Relaxed point defects in Mg2SiO4 (Pnma)

Each is one defect in a periodic cell, named by the atoms that it adds and removes. Nearby atoms may have rearranged, and its site needn't be the most stable one. Unless it was free, the lattice is the bulk crystal's, which may come from another functional.

Rb in place of one Mg atom (Mg31O64RbSi16, charge -1), loosely relaxed in r2SCAN:
112
Lattice="0 -5.9744 -9.5041 0 5.9744 -9.5041 10.1835 -5.9744 0" pbc="T T T"
O 1.595 -0.522 -17.936
Si 0.888 -1.644 -17.037
Mg 5.087 -2.992 -16.623
Si 9.104 -4.483 -16.256
O 8.381 -5.797 -15.589
O 8.382 -3.168 -15.589
O 6.043 -1.52 -15.511
O 0.918 -1.506 -15.417
O 0.301 1.491 -15.411
O 5.606 -4.484 -15.298
O 3.408 -3.183 -15.315
O 3.718 0.1 -15.149
Si 4.108 -4.484 -14.6
Mg 10.087 -5.994 -14.271
Mg 10.087 -2.972 -14.271
Mg 2.838 -1.476 -14.294
Mg 7.315 -4.484 -14.201
Si 6.042 -1.495 -13.897
O 6.757 -6.178 -13.184
O 6.757 -2.79 -13.185
O 4.555 -1.527 -13.159
O 9.151 -4.484 -13.144
O 9.612 -7.479 -12.972
O 4.135 -4.484 -12.987
O 1.639 -0.186 -12.995
O 1.655 -2.789 -12.937
Si 0.933 -1.474 -12.269
Mg 2.265 1.491 -11.96
Mg 5.119 -5.978 -11.899
Mg 2.293 -4.485 -11.88
Mg 5.119 -2.989 -11.9
Mg 5.103 -0.008 -11.859
Mg 7.901 -7.467 -11.836
Mg 7.901 -1.499 -11.836
Si 9.176 -4.483 -11.54
O 0.512 1.491 -10.877
O 8.524 -9.158 -10.815
O 6.03 -7.483 -10.763
O 8.495 -5.785 -10.816
O 0.554 -4.484 -10.796
O 8.495 -3.18 -10.817
O 6.029 -1.484 -10.763
O 5.741 -4.484 -10.701
O 0.883 -1.433 -10.669
O 0.882 4.415 -10.669
O 3.425 0.195 -10.571
O 3.424 2.785 -10.57
O 3.506 -5.77 -10.543
O 3.505 -3.197 -10.545
O 5.635 1.49 -10.536
Si 4.296 -4.483 -9.888
Si 4.128 1.49 -9.845
Mg 2.824 -7.5 -9.59
Mg 2.827 -1.47 -9.593
Mg 10.151 -8.905 -9.505
Mg 10.142 -5.939 -9.537
Mg 10.142 -3.027 -9.536
Mg 10.152 -0.062 -9.506
Mg 7.362 1.491 -9.456
Mg 7.34 -4.484 -9.431
Si 6.049 -7.496 -9.146
Si 6.05 -1.471 -9.147
O 9.254 -10.458 -8.372
O 6.73 -8.808 -8.443
O 4.55 -7.477 -8.439
O 6.802 -6.226 -8.444
O 9.188 -4.483 -8.386
O 6.803 -2.741 -8.444
O 1.596 -2.466 -8.434
O 4.551 -1.491 -8.439
O 6.731 -0.159 -8.443
O 4.644 -4.484 -8.334
O 9.55 -7.392 -8.192
O 9.55 -1.575 -8.192
O 1.543 -0.005 -8.195
O 4.15 1.49 -8.229
O 1.546 2.991 -8.195
Si 0.889 -1.345 -7.534
Rb 2.281 -4.482 -7.329
Mg 7.886 -7.454 -7.08
Mg 5.196 -5.974 -7.095
Mg 5.198 -2.995 -7.094
Mg 7.885 -1.511 -7.079
Mg 5.087 -0.002 -7.119
Mg 2.261 1.492 -7.139
Si 9.216 -4.483 -6.77
O 8.528 -5.784 -6.04
O 8.528 -3.182 -6.04
O 6.043 -1.473 -6.007
O 0.53 1.492 -6.043
O 0.92 -1.486 -5.914
O 5.792 -4.485 -5.788
O 3.408 0.189 -5.811
O 3.72 -3.093 -5.645
Si 4.308 -4.484 -5.039
Mg 2.839 -1.518 -4.79
Mg 0.011 0.002 -4.759
Mg 0.01 2.98 -4.758
Mg 7.422 -4.484 -4.668
Si 6.042 -1.498 -4.392
O 6.754 -6.175 -3.674
O 6.753 -2.793 -3.673
O 4.555 -1.466 -3.654
O 9.269 -4.484 -3.622
O 9.612 -7.462 -3.467
O 1.64 -2.807 -3.49
O 4.232 -4.484 -3.417
O 1.655 -0.205 -3.435
Si 0.933 -1.519 -2.765
Mg 5.102 -2.985 -2.354
Si 9.246 -4.484 -2.006
O 8.523 -5.783 -1.31

Rb in place of one Mg atom (Mg31O64RbSi16, charge +1, atomic moments summing to 1.8 μB), loosely relaxed in r2SCAN:
112
Lattice="0 -5.9744 -9.5041 0 5.9744 -9.5041 10.1835 -5.9744 0" pbc="T T T"
O 1.628 -0.561 -17.901
Si 0.857 -1.667 -16.993
Mg 5.092 -2.994 -16.623
Si 9.098 -4.483 -16.27
O 8.406 -5.796 -15.584
O 8.406 -3.171 -15.584
O 6.04 -1.508 -15.519
O 0.912 -1.497 -15.392
O 0.321 1.491 -15.418
O 5.614 -4.484 -15.302
O 3.41 -3.184 -15.316
O 3.659 0.12 -15.187
Si 4.117 -4.484 -14.599
Mg 2.825 -1.507 -14.272
Mg 10.089 -6.004 -14.236
Mg 7.308 -4.483 -14.189
Mg 10.09 -2.963 -14.236
Si 6.054 -1.489 -13.903
O 6.757 -6.18 -13.191
O 9.165 -4.484 -13.156
O 6.757 -2.786 -13.191
O 4.556 -1.504 -13.187
O 4.141 -4.484 -12.986
O 1.643 -0.191 -12.983
O 9.618 -7.484 -12.944
O 1.658 -2.791 -12.931
Si 0.942 -1.479 -12.251
Mg 2.259 1.491 -11.95
Mg 5.122 -5.981 -11.913
Mg 2.286 -4.484 -11.894
Mg 5.122 -2.986 -11.914
Mg 5.11 -0.004 -11.864
Mg 7.899 -7.472 -11.834
Mg 7.899 -1.495 -11.834
Si 9.181 -4.484 -11.547
O 0.514 1.491 -10.876
O 8.521 -9.159 -10.809
O 6.023 -7.483 -10.773
O 8.496 -5.786 -10.823
O 0.555 -4.484 -10.785
O 8.497 -3.181 -10.824
O 6.023 -1.484 -10.773
O 5.739 -4.483 -10.694
O 0.91 -1.446 -10.641
O 3.425 0.199 -10.571
O 3.425 2.782 -10.57
O 0.909 4.427 -10.641
O 3.499 -5.769 -10.543
O 3.499 -3.198 -10.545
O 5.634 1.49 -10.539
Si 4.294 -4.483 -9.908
Si 4.131 1.49 -9.843
Mg 2.869 -7.49 -9.637
Mg 10.132 -5.941 -9.551
Mg 10.132 -3.026 -9.55
Mg 2.87 -1.477 -9.638
Mg 10.135 -8.9 -9.525
Mg 7.359 -4.484 -9.459
Mg 10.134 -0.068 -9.525
Mg 7.357 1.491 -9.475
Si 6.051 -7.497 -9.16
Si 6.051 -1.47 -9.16
O 6.79 -6.211 -8.455
O 6.79 -2.756 -8.455
O 9.298 -10.458 -8.372
O 6.744 -8.799 -8.445
O 4.553 -7.475 -8.445
O 9.196 -4.484 -8.392
O 1.628 -2.432 -8.397
O 4.553 -1.493 -8.445
O 6.744 -0.168 -8.445
O 4.612 -4.483 -8.328
O 9.555 -7.412 -8.189
O 9.554 -1.555 -8.189
O 1.524 -0.009 -8.179
O 4.145 1.49 -8.227
O 1.524 2.992 -8.178
Si 0.857 -1.325 -7.488
Rb 2.254 -4.484 -7.379
Mg 7.878 -7.452 -7.074
Mg 5.203 -5.983 -7.106
Mg 5.204 -2.984 -7.105
Mg 7.878 -1.515 -7.073
Mg 5.092 0.001 -7.119
Mg 2.293 1.491 -7.119
Si 9.212 -4.484 -6.775
O 0.533 1.491 -6.06
O 8.529 -5.787 -6.046
O 8.529 -3.18 -6.046
O 6.04 -1.485 -6.015
O 0.914 -1.495 -5.887
O 5.755 -4.484 -5.776
O 3.41 0.19 -5.812
O 3.659 -3.112 -5.683
Si 4.28 -4.483 -5.033
Mg 2.825 -1.486 -4.767
Mg 10.182 -5.964 -4.734
Mg 7.421 -4.484 -4.66
Mg 10.182 -3.003 -4.734
Si 6.054 -1.504 -4.398
O 6.758 -6.167 -3.681
O 6.758 -2.8 -3.681
O 4.556 -1.489 -3.682
O 9.27 -4.484 -3.619
O 1.643 -2.801 -3.478
O 9.618 -7.456 -3.44
O 4.21 -4.483 -3.426
O 1.658 -0.201 -3.428
Si 0.941 -1.512 -2.746
Mg 5.11 -2.989 -2.36
Si 9.244 -4.484 -2.004
O 8.521 -5.782 -1.305

Rb in place of one Mg atom (Mg31O64RbSi16, atomic moments summing to 0.9 μB), loosely relaxed in r2SCAN:
112
Lattice="0 -5.9744 -9.5041 0 5.9744 -9.5041 10.1835 -5.9744 0" pbc="T T T"
O 1.62 -0.55 -17.913
Si 0.874 -1.672 -17.005
Mg 5.089 -2.995 -16.629
Si 9.115 -4.486 -16.243
O 8.392 -5.803 -15.586
O 8.393 -3.169 -15.585
O 6.031 -1.508 -15.521
O 0.917 -1.507 -15.399
O 0.321 1.488 -15.404
O 5.606 -4.486 -15.304
O 3.405 -3.186 -15.319
O 3.657 0.115 -15.195
Si 4.109 -4.487 -14.604
Mg 2.821 -1.501 -14.284
Mg 10.083 -5.991 -14.249
Mg 7.312 -4.486 -14.203
Mg 10.083 -2.981 -14.249
Si 6.045 -1.492 -13.906
O 6.75 -6.184 -13.194
O 6.75 -2.789 -13.194
O 4.549 -1.508 -13.185
O 9.147 -4.487 -13.142
O 9.613 -7.483 -12.953
O 4.134 -4.487 -12.991
O 1.64 -0.195 -12.984
O 1.653 -2.794 -12.931
Si 0.935 -1.481 -12.254
Mg 2.255 1.488 -11.951
Mg 5.116 -5.984 -11.913
Mg 2.289 -4.487 -11.885
Mg 5.116 -2.988 -11.913
Mg 5.104 -0.007 -11.867
Mg 7.895 -7.47 -11.835
Mg 7.896 -1.502 -11.836
Si 9.171 -4.487 -11.539
O 0.508 1.489 -10.874
O 8.52 -9.161 -10.81
O 6.023 -7.487 -10.773
O 8.493 -5.791 -10.814
O 0.551 -4.486 -10.786
O 8.494 -3.182 -10.814
O 6.023 -1.485 -10.773
O 5.739 -4.486 -10.709
O 0.897 -1.45 -10.647
O 3.424 0.195 -10.579
O 3.423 2.779 -10.579
O 0.896 4.425 -10.647
O 3.502 -5.772 -10.545
O 3.501 -3.201 -10.547
O 5.633 1.487 -10.547
Si 4.3 -4.486 -9.898
Si 4.129 1.487 -9.851
Mg 2.858 -7.503 -9.62
Mg 2.86 -1.472 -9.621
Mg 10.132 -8.909 -9.51
Mg 10.134 -5.942 -9.541
Mg 10.135 -3.031 -9.54
Mg 10.131 -0.064 -9.511
Mg 7.356 1.488 -9.46
Mg 7.341 -4.486 -9.443
Si 6.052 -7.501 -9.156
Si 6.053 -1.472 -9.157
O 6.803 -6.227 -8.453
O 6.803 -2.745 -8.452
O 9.284 -10.461 -8.361
O 6.735 -8.809 -8.446
O 4.551 -7.479 -8.447
O 9.191 -4.486 -8.387
O 1.622 -2.446 -8.409
O 4.553 -1.494 -8.448
O 6.735 -0.164 -8.446
O 4.628 -4.486 -8.337
O 9.561 -7.411 -8.188
O 9.56 -1.562 -8.188
O 1.533 -0.01 -8.189
O 4.146 1.488 -8.234
O 1.536 2.988 -8.189
Si 0.874 -1.326 -7.501
Rb 2.245 -4.484 -7.409
Mg 7.878 -7.462 -7.081
Mg 5.199 -5.977 -7.123
Mg 5.199 -2.997 -7.123
Mg 7.878 -1.51 -7.08
Mg 5.088 -0.004 -7.124
Mg 2.275 1.488 -7.132
Si 9.212 -4.487 -6.771
O 8.523 -5.788 -6.043
O 8.523 -3.184 -6.044
O 6.03 -1.491 -6.017
O 0.528 1.489 -6.047
O 0.919 -1.49 -5.895
O 5.753 -4.487 -5.78
O 3.405 0.187 -5.815
O 3.657 -3.113 -5.69
Si 4.272 -4.486 -5.048
Mg 2.821 -1.497 -4.778
Mg 10.181 -5.971 -4.742
Mg 7.414 -4.486 -4.667
Mg 10.18 -3.001 -4.742
Si 6.045 -1.506 -4.402
O 6.753 -6.171 -3.681
O 6.752 -2.801 -3.681
O 4.549 -1.49 -3.681
O 9.265 -4.487 -3.619
O 1.64 -2.803 -3.478
O 9.613 -7.464 -3.449
O 4.207 -4.487 -3.436
O 1.653 -0.204 -3.428
Si 0.934 -1.516 -2.75
Mg 5.104 -2.992 -2.362
Si 9.24 -4.486 -2.003
O 8.518 -5.786 -1.306

Rb in place of one Mg atom (Mg31O64RbSi16, charge +3, atomic moments summing to 1.7 μB), loosely relaxed in r2SCAN:
112
Lattice="0 -5.9744 -9.5041 0 5.9744 -9.5041 10.1835 -5.9744 0" pbc="T T T"
O 1.872 -0.144 -16.938
Mg 5.065 -2.964 -16.64
Si 9.214 -4.52 -16.243
O 8.486 -5.814 -15.562
O 8.494 -3.2 -15.572
O 6.082 -1.496 -15.552
O 0.487 1.478 -15.499
O 5.602 -4.461 -15.318
O 3.407 -3.138 -15.333
O 3.52 0.144 -15.257
O 0.913 -1.48 -15.167
Si 4.106 -4.443 -14.606
Mg 7.34 -4.469 -14.218
Mg 2.836 -1.47 -14.225
Mg 0.004 0.024 -14.186
Mg 0 2.944 -14.204
Mg 10.1 -8.909 -14.084
Si 6.078 -1.485 -13.934
O 6.754 -6.118 -13.199
O 6.769 -2.78 -13.204
O 4.587 -1.472 -13.212
O 9.229 -4.486 -13.144
O 4.126 -4.443 -12.993
O 1.632 -2.828 -12.865
O 1.689 -0.223 -12.856
O 9.632 -7.456 -12.808
Si 0.971 -1.508 -12.156
Mg 2.307 1.502 -11.958
Mg 5.11 -5.933 -11.915
Mg 2.282 -4.492 -11.862
Mg 5.122 -2.986 -11.929
Mg 5.135 0.042 -11.937
Mg 7.849 -7.413 -11.842
Mg 7.877 -1.547 -11.837
Si 9.216 -4.477 -11.536
O 8.422 -9.195 -10.867
O 0.558 1.505 -10.856
O 6.022 -7.433 -10.786
O 8.541 -5.786 -10.808
O 0.477 -4.468 -10.798
O 8.526 -3.173 -10.823
O 5.981 -1.473 -10.787
O 8.482 0.153 -10.822
O 3.497 -5.781 -10.579
O 5.697 -4.453 -10.65
O 3.44 0.264 -10.621
O 5.659 1.513 -10.612
O 3.464 2.819 -10.614
O 0.947 4.499 -10.559
O 3.429 -3.209 -10.511
O 0.995 -1.54 -10.506
Si 4.246 -4.497 -9.87
Si 4.178 1.536 -9.9
Mg 3.009 -1.405 -9.832
Mg 9.908 -8.918 -9.603
Mg 2.913 -7.515 -9.638
Mg 0.016 0.016 -9.596
Mg 0.032 3.001 -9.592
Mg 7.347 -4.47 -9.499
Mg 10.034 -0.071 -9.502
Mg 7.299 1.466 -9.48
Si 6.049 -7.453 -9.177
Si 6.028 -1.48 -9.17
O 1.811 -5.783 -8.651
O 6.718 -8.802 -8.49
O 4.559 -7.441 -8.46
O 9.193 -4.418 -8.509
O 6.78 -2.749 -8.457
O 4.507 -1.487 -8.47
O 6.733 -0.181 -8.452
O 9.289 -10.476 -8.375
O 6.834 -6.214 -8.429
O 4.412 -4.477 -8.282
O 4.181 1.497 -8.282
O 9.613 -7.582 -8.182
O 1.857 3.306 -8.241
O 9.727 -1.616 -8.036
O 1.379 0.002 -8.017
Rb 2.038 -3.266 -7.744
Mg 2.433 1.548 -7.252
Mg 7.782 -7.695 -7.181
Mg 5.105 -5.963 -7.128
Mg 5.206 -3.007 -7.106
Mg 7.835 -1.443 -7.083
Si 0.334 -0.811 -7.1
Mg 5.085 0.012 -7.124
Si 0.82 3.853 -7.129
Si 9.227 -4.289 -6.928
O 0.545 2.221 -6.45
O 9.285 -5.848 -6.326
O 8.31 -3.334 -6.034
O 6.033 -1.453 -6.03
O 5.674 -4.511 -5.8
O 0.915 -1.488 -5.773
O 3.365 0.251 -5.833
O 3.604 -3.056 -5.731
Si 4.151 -4.45 -5.119
Mg 2.849 -1.457 -4.76
Mg 7.233 -4.363 -4.593
Mg 10.148 -6.034 -4.486
Si 6.032 -1.425 -4.413
O 6.828 -6.161 -3.749
O 9.218 -4.503 -3.664
O 6.74 -2.713 -3.677
O 4.545 -1.414 -3.693
O 4.192 -4.462 -3.496
O 1.691 -2.788 -3.417
O 1.635 -0.187 -3.377
O 9.642 -7.525 -3.345
Si 0.981 -1.526 -2.673
Mg 5.084 -2.935 -2.41
Si 9.178 -4.518 -2.025

Rb in place of one Mg atom (Mg31O64RbSi16, charge +2, atomic moments summing to 0.9 μB), loosely relaxed in r2SCAN:
112
Lattice="0 -5.9744 -9.5041 0 5.9744 -9.5041 10.1835 -5.9744 0" pbc="T T T"
O 1.76 -0.08 -16.977
Si 0.92 -1.581 -16.805
Mg 5.06 -2.969 -16.636
Si 9.189 -4.512 -16.249
O 8.464 -5.812 -15.567
O 8.463 -3.193 -15.584
O 6.06 -1.494 -15.541
O 0.438 1.486 -15.465
O 5.62 -4.462 -15.318
O 3.428 -3.146 -15.313
O 0.839 -1.565 -15.218
O 3.556 0.116 -15.216
Si 4.128 -4.453 -14.598
Mg 10.145 -5.961 -14.183
Mg 7.339 -4.46 -14.214
Mg 10.14 -2.995 -14.218
Mg 2.844 -1.489 -14.227
Mg 10.147 -8.962 -14.138
Si 6.065 -1.476 -13.923
O 6.767 -6.128 -13.197
O 6.779 -2.765 -13.2
O 4.582 -1.483 -13.183
O 9.208 -4.47 -13.124
O 4.159 -4.439 -12.985
O 1.666 -2.816 -12.879
O 1.661 -0.215 -12.887
O 9.635 -7.484 -12.826
Si 0.974 -1.513 -12.178
Mg 2.293 1.515 -11.975
Mg 5.132 -5.932 -11.916
Mg 2.303 -4.486 -11.874
Mg 5.137 -2.975 -11.912
Mg 7.899 -1.521 -11.857
Mg 5.125 0.044 -11.914
Mg 7.86 -7.411 -11.838
Si 9.224 -4.455 -11.516
O 8.401 -9.186 -10.87
O 0.46 -4.453 -10.858
O 6.025 -7.436 -10.781
O 8.554 -5.77 -10.784
O 8.54 -3.153 -10.798
O 5.992 -1.466 -10.775
O 8.462 0.175 -10.829
O 0.566 1.513 -10.848
O 3.534 -5.775 -10.608
O 5.716 -4.441 -10.64
O 3.421 0.264 -10.61
O 5.631 1.521 -10.575
O 3.431 2.825 -10.598
O 0.921 4.471 -10.617
O 3.432 -3.206 -10.494
O 0.998 -1.541 -10.532
Si 4.259 -4.494 -9.864
Si 4.14 1.542 -9.875
Mg 2.978 -1.389 -9.783
Mg 2.878 -7.484 -9.653
Mg 9.917 -8.931 -9.639
Mg 0.048 0.019 -9.596
Mg 10.064 -0.025 -9.58
Mg 7.371 -4.459 -9.454
Mg 7.296 1.479 -9.466
Mg 0.048 3.021 -9.534
Si 6.038 -7.452 -9.17
Si 6.033 -1.473 -9.159
O 1.832 -5.831 -8.833
O 6.713 -8.788 -8.472
O 4.54 -7.448 -8.465
O 4.512 -1.494 -8.46
O 9.283 -10.459 -8.381
O 6.815 -6.203 -8.436
O 9.318 -4.389 -8.425
O 6.794 -2.739 -8.444
O 6.715 -0.166 -8.443
O 4.434 -4.482 -8.281
O 4.121 1.504 -8.257
O 9.627 -7.631 -8.236
O 1.72 3.284 -8.158
O 9.702 -1.43 -8.126
O 1.399 -0.075 -8.045
Rb 2.033 -3.372 -7.735
Mg 7.792 -7.626 -7.161
Mg 5.079 -5.971 -7.115
Mg 5.201 -3.013 -7.096
Mg 7.866 -1.466 -7.087
Si 0.312 -0.859 -7.129
Mg 5.073 0.011 -7.117
Mg 2.332 1.562 -7.139
Si 9.348 -4.405 -6.824
O 9.094 -6.033 -6.412
O 8.438 -3.331 -6.046
O 6.048 -1.464 -6.026
O 0.605 1.628 -6.019
O 5.694 -4.506 -5.795
O 0.924 -1.495 -5.803
O 3.404 0.231 -5.813
O 3.611 -3.078 -5.73
Si 4.165 -4.469 -5.108
Mg 2.859 -1.479 -4.773
Mg 7.265 -4.363 -4.606
Mg 0.1 0.071 -4.6
Si 6.038 -1.436 -4.411
O 6.796 -6.146 -3.735
O 9.179 -4.504 -3.675
O 6.745 -2.723 -3.675
O 4.555 -1.423 -3.687
O 4.194 -4.457 -3.48
O 1.663 -2.789 -3.451
O 9.643 -7.44 -3.418
O 1.683 -0.185 -3.388
Si 0.965 -1.509 -2.723
Mg 5.079 -2.94 -2.395
Si 9.143 -4.504 -2.055
